Relaxed surfaces of Cd4Te3Se (Pmm2)

Miller indices refer to the conventional cell with roughly a = 4.6 Å, b = 9.2 Å, c = 6.4 Å. A slab's termination, or an adsorbate's site, needn't be the most stable one. Unless it was free, the lattice is the bulk crystal's, which may come from another functional.

A (010) slab (8 Cd, 2 Se and 6 Te atoms), relaxed in r2SCAN+rVV10 with the first 8 atoms held:
16
Lattice="4.4896 0 0 0 6.3311 0 0 0 30.0343" pbc="T T F"
Te 0 1.542 11.538
Cd 2.245 3.184 11.508
Cd 0 0.02 13.858
Te 2.245 4.703 13.858
Te 0 1.542 16.177
Cd 2.245 3.184 16.207
Se 2.245 4.717 18.351
Cd 0 6.128 18.351
Te 0 1.414 6.833
Cd 2.245 2.738 7.733
Cd 0 6.239 9.194
Se 2.245 4.76 9.368
Te 0 1.589 20.526
Cd 2.245 3.3 20.636
Cd 0 5.91 22.4
Te 2.245 4.522 23.163

A (010) slab (16 Cd, 4 Se and 12 Te atoms), relaxed in r2SCAN+rVV10:
32
Lattice="4.4896 0 0 0 12.6621 0 0 0 32.3536" pbc="T T F"
Te 2.245 10.83 6.826
Cd 0 12.099 7.631
Te 0 7.616 9.028
Cd 2.245 9.267 9.248
Te 0 1.71 9.281
Cd 2.245 3.033 10.189
Se 2.245 11.055 11.377
Cd 0 6.431 11.478
Cd 0 12.491 11.519
Se 2.245 4.934 11.862
Cd 2.245 9.697 13.651
Te 0 1.578 13.761
Te 0 8.022 13.806
Cd 2.245 3.271 13.947
Te 2.245 11.149 16.083
Cd 0 0.168 16.203
Cd 0 6.499 16.15
Te 2.245 4.818 16.271
Cd 2.245 9.602 18.407
Te 0 1.69 18.547
Te 0 7.909 18.593
Cd 2.245 3.366 18.703
Se 2.245 11.265 20.491
Cd 0 6.16 20.835
Cd 0 0.1 20.876
Se 2.245 4.724 20.977
Cd 2.245 9.364 22.165
Cd 2.245 2.936 23.105
Te 0 8.041 23.073
Te 0 1.285 23.325
Cd 0 5.768 24.723
Te 2.245 4.498 25.528

A (100) slab (12 Cd, 3 Se and 9 Te atoms), relaxed in r2SCAN+rVV10 with the first 8 atoms held:
24
Lattice="6.3311 0 0 0 8.9868 0 0 0 25.6041" pbc="T T F"
Cd 0.02 0 11.68
Te 1.542 2.319 11.68
Cd 6.128 4.493 11.68
Te 1.542 6.668 11.68
Te 4.703 0 13.924
Cd 3.184 2.35 13.924
Se 4.717 4.493 13.924
Cd 3.184 6.637 13.924
Te 1.665 2.322 6.836
Te 1.665 6.665 6.836
Cd 0.437 0 7.649
Cd 0.247 4.493 7.787
Cd 3.054 2.335 9.263
Cd 3.054 6.651 9.263
Te 4.657 0 9.427
Se 4.627 4.493 9.493
Te 1.508 2.279 16.184
Cd 6.097 4.493 16.233
Te 1.508 6.708 16.184
Cd 6.189 0 16.352
Cd 3.6 2.299 17.986
Cd 3.6 6.688 17.986
Se 4.85 4.493 18.542
Te 4.876 0 18.834

A (122) slab (20 Cd, 5 Se and 15 Te atoms), relaxed in r2SCAN+rVV10 with the first 8 atoms held:
40
Lattice="10.9868 0 0 -3.6482 10.3699 0 0 0 23.5571" pbc="T T F"
Cd -0.117 3.977 11.674
Te 0.889 1.381 11.826
Se 8.222 3.907 11.796
Te 4.558 6.44 11.753
Cd 7.339 6.389 11.78
Te 0.896 9.098 11.786
Cd 3.681 9.071 11.833
Cd 3.67 1.383 11.883
Te 0.843 1.274 6.947
Te 0.865 8.882 6.903
Te 8.146 3.814 6.988
Se 4.407 6.39 7.139
Cd 3.46 0.911 7.743
Cd -0.212 3.672 7.817
Cd 6.891 6.136 7.773
Cd 3.461 8.701 7.802
Cd 0.11 0.121 9.394
Cd 3.543 5.27 9.352
Cd 0.084 7.789 9.36
Cd 7.406 2.778 9.486
Te -2.729 7.79 9.516
Te 8.279 0.085 9.569
Te 4.585 2.666 9.551
Se 0.885 5.25 9.562
Se 4.628 2.69 13.984
Te 0.898 5.236 13.993
Te 8.223 0.081 14.101
Cd 7.305 2.757 14.073
Te 8.229 7.809 14.056
Cd 0.046 0.121 14.248
Cd 3.712 5.194 14.167
Cd 0.058 7.913 14.251
Cd 3.425 1.133 15.677
Cd -0.261 3.47 15.767
Cd 7.039 6.121 15.875
Cd 3.363 8.727 15.888
Se 0.945 1.282 16.417
Te 8.11 3.691 16.598
Te 4.404 6.294 16.656
Te 0.754 9.122 16.674

A (120) slab (16 Cd, 4 Se and 12 Te atoms), relaxed in r2SCAN+rVV10 with the first 12 atoms held:
32
Lattice="6.3311 0 0 0 12.7039 0 0 0 27.1569" pbc="T T F"
Te 1.542 4.717 11.903
Se 4.717 1.592 11.954
Te 4.703 7.944 11.954
Te 1.542 11.171 12.005
Cd 6.128 0.005 13.542
Cd 3.184 3.108 13.469
Cd 0.02 6.357 13.542
Cd 3.184 9.606 13.615
Te 1.542 1.543 15.079
Te 4.703 4.771 15.13
Se 4.717 11.123 15.13
Te 1.542 7.998 15.181
Cd 0.002 0.018 8.463
Te 1.77 8.109 8.494
Te 1.806 1.924 8.607
Cd 6.269 6.223 8.593
Te 4.444 10.905 8.634
Se 4.501 4.518 8.771
Cd 3.153 6.318 10.239
Cd 6.172 3.112 10.325
Cd 0.021 9.521 10.275
Cd 3.163 0.111 10.362
Cd 3.169 12.62 16.719
Cd 0.009 3.19 16.805
Cd 3.15 6.374 16.849
Cd 6.185 9.599 16.76
Se 4.92 7.787 18.297
Te 4.971 1.295 18.467
Cd 3.121 9.447 18.507
Te 1.304 11.338 18.498
Cd 3.118 3.16 18.603
Te 1.291 5.057 18.568

A (010) slab (8 Cd, 2 Se and 6 Te atoms), relaxed in r2SCAN+rVV10 with the first 8 atoms held:
16
Lattice="4.4896 0 0 0 6.3311 0 0 0 30.2101" pbc="T T F"
Cd 0 0.02 11.683
Te 2.245 4.703 11.683
Te 0 1.542 14.003
Cd 2.245 3.184 14.033
Se 2.245 4.717 16.177
Cd 0 6.128 16.177
Cd 2.245 3.184 18.32
Te 0 1.542 18.351
Se 2.245 4.58 6.963
Cd 0 5.732 7.598
Cd 2.245 3.254 9.228
Te 0 1.563 9.332
Te 2.245 4.795 20.623
Cd 0 0.169 20.847
Cd 2.245 2.766 22.484
Te 0 1.425 23.341

A (010) slab (12 Cd, 3 Se and 9 Te atoms), relaxed in r2SCAN+rVV10 with the first 8 atoms held:
24
Lattice="4.4896 0 0 0 6.3311 0 0 0 39.0211" pbc="T T F"
Te 0 1.542 16.177
Cd 2.245 3.184 16.207
Se 2.245 4.717 18.351
Cd 0 6.128 18.351
Te 0 1.542 20.525
Cd 2.245 3.184 20.494
Cd 0 0.02 22.844
Te 2.245 4.703 22.844
Te 0 1.407 6.718
Cd 2.245 2.707 7.659
Cd 0 6.194 9.049
Se 2.245 4.733 9.289
Te 0 1.526 11.377
Cd 2.245 3.219 11.487
Cd 0 0.082 13.773
Te 2.245 4.724 13.844
Te 0 1.553 25.186
Cd 2.245 3.231 25.272
Cd 0 6.161 27.388
Se 2.245 4.709 27.477
Te 0 1.581 29.599
Cd 2.245 3.283 29.755
Cd 0 5.9 31.471
Te 2.245 4.526 32.266

A (100) slab (20 Cd, 5 Se and 15 Te atoms), relaxed in r2SCAN+rVV10 with the first 16 atoms held:
40
Lattice="6.3311 0 0 0 8.9868 0 0 0 34.5833" pbc="T T F"
Te 4.703 0 13.924
Cd 3.184 2.35 13.924
Se 4.717 4.493 13.924
Cd 3.184 6.637 13.924
Cd 0.02 0 16.169
Te 1.542 2.319 16.169
Cd 6.128 4.493 16.169
Te 1.542 6.668 16.169
Te 4.703 0 18.414
Cd 3.184 2.35 18.414
Se 4.717 4.493 18.414
Cd 3.184 6.637 18.414
Cd 0.02 0 20.659
Te 1.542 2.319 20.659
Cd 6.128 4.493 20.659
Te 1.542 6.668 20.659
Te 1.723 2.33 6.768
Te 1.723 6.657 6.768
Cd 0.521 0 7.603
Cd 0.319 4.493 7.766
Cd 3.148 2.344 9.169
Cd 3.148 6.643 9.169
Te 4.726 0 9.365
Se 4.708 4.493 9.481
Te 1.614 2.309 11.577
Te 1.614 6.678 11.577
Cd 0.027 0 11.666
Cd 6.178 4.493 11.714
Cd 3.183 2.324 22.928
Se 4.727 4.493 22.936
Cd 3.183 6.662 22.928
Te 4.775 0 23.011
Te 1.542 2.286 25.212
Cd 6.117 4.493 25.234
Te 1.542 6.7 25.212
Cd 6.25 0 25.446
Cd 3.636 2.305 27.01
Cd 3.636 6.682 27.01
Se 4.898 4.493 27.558
Te 4.885 0 27.894

A (122) slab (32 Cd, 8 Se and 24 Te atoms), relaxed in r2SCAN+rVV10 with the first 20 atoms held:
64
Lattice="10.9868 0 0 -3.6482 10.3699 0 0 0 30.2832" pbc="T T F"
Te 0.889 1.381 11.826
Cd 3.681 9.071 11.833
Cd 3.67 1.383 11.883
Cd 7.2 2.686 13.916
Se 4.553 2.616 14.038
Te 0.889 5.149 13.995
Cd 3.67 5.099 14.022
Te 8.214 7.807 14.028
Cd 0 0.093 14.125
Te 8.206 0.09 14.068
Cd 0.012 7.78 14.075
Cd 3.531 1.395 16.158
Te 8.206 3.858 16.237
Se 0.883 1.325 16.28
Cd 0 3.808 16.264
Te 4.545 6.516 16.27
Cd 7.329 6.489 16.317
Te 0.889 9.169 16.31
Cd 3.67 9.172 16.367
Cd 10.849 0.104 18.4
Te 0.854 8.868 6.844
Te 0.815 1.26 6.941
Te 8.125 3.82 6.912
Se 4.368 6.365 7.089
Cd 3.432 0.874 7.728
Cd 6.848 6.118 7.742
Cd -0.251 3.657 7.803
Cd 3.439 8.678 7.78
Cd 3.498 5.24 9.294
Cd 0.06 7.756 9.284
Cd 0.096 0.12 9.4
Cd 7.372 2.746 9.38
Te 8.261 0.064 9.545
Te 4.556 2.641 9.526
Te 8.232 7.78 9.468
Se 0.842 5.219 9.562
Se 8.149 3.881 11.699
Cd -0.189 3.978 11.697
Te 4.528 6.404 11.684
Te 0.871 9.064 11.701
Cd 7.336 6.411 11.754
Cd 7.293 2.475 18.5
Te 4.491 2.519 18.573
Te 0.83 5.167 18.621
Cd 3.643 5.189 18.562
Te 8.161 7.837 18.634
Cd -0.021 7.852 18.598
Se 4.539 10.35 18.601
Se 0.927 9.129 20.738
Te 0.837 1.319 20.763
Te 8.17 3.891 20.798
Te 4.525 6.537 20.859
Cd 3.604 9.212 20.875
Cd 3.646 1.247 20.977
Cd -0.011 3.988 21.085
Cd 7.334 6.573 21.055
Cd -0.271 7.578 22.441
Cd 7.016 9.915 22.532
Cd 6.983 2.207 22.623
Cd 3.305 4.808 22.637
Se 8.243 7.746 23.21
Te 4.356 2.387 23.438
Te 4.409 10.159 23.39
Te 0.715 5.216 23.482
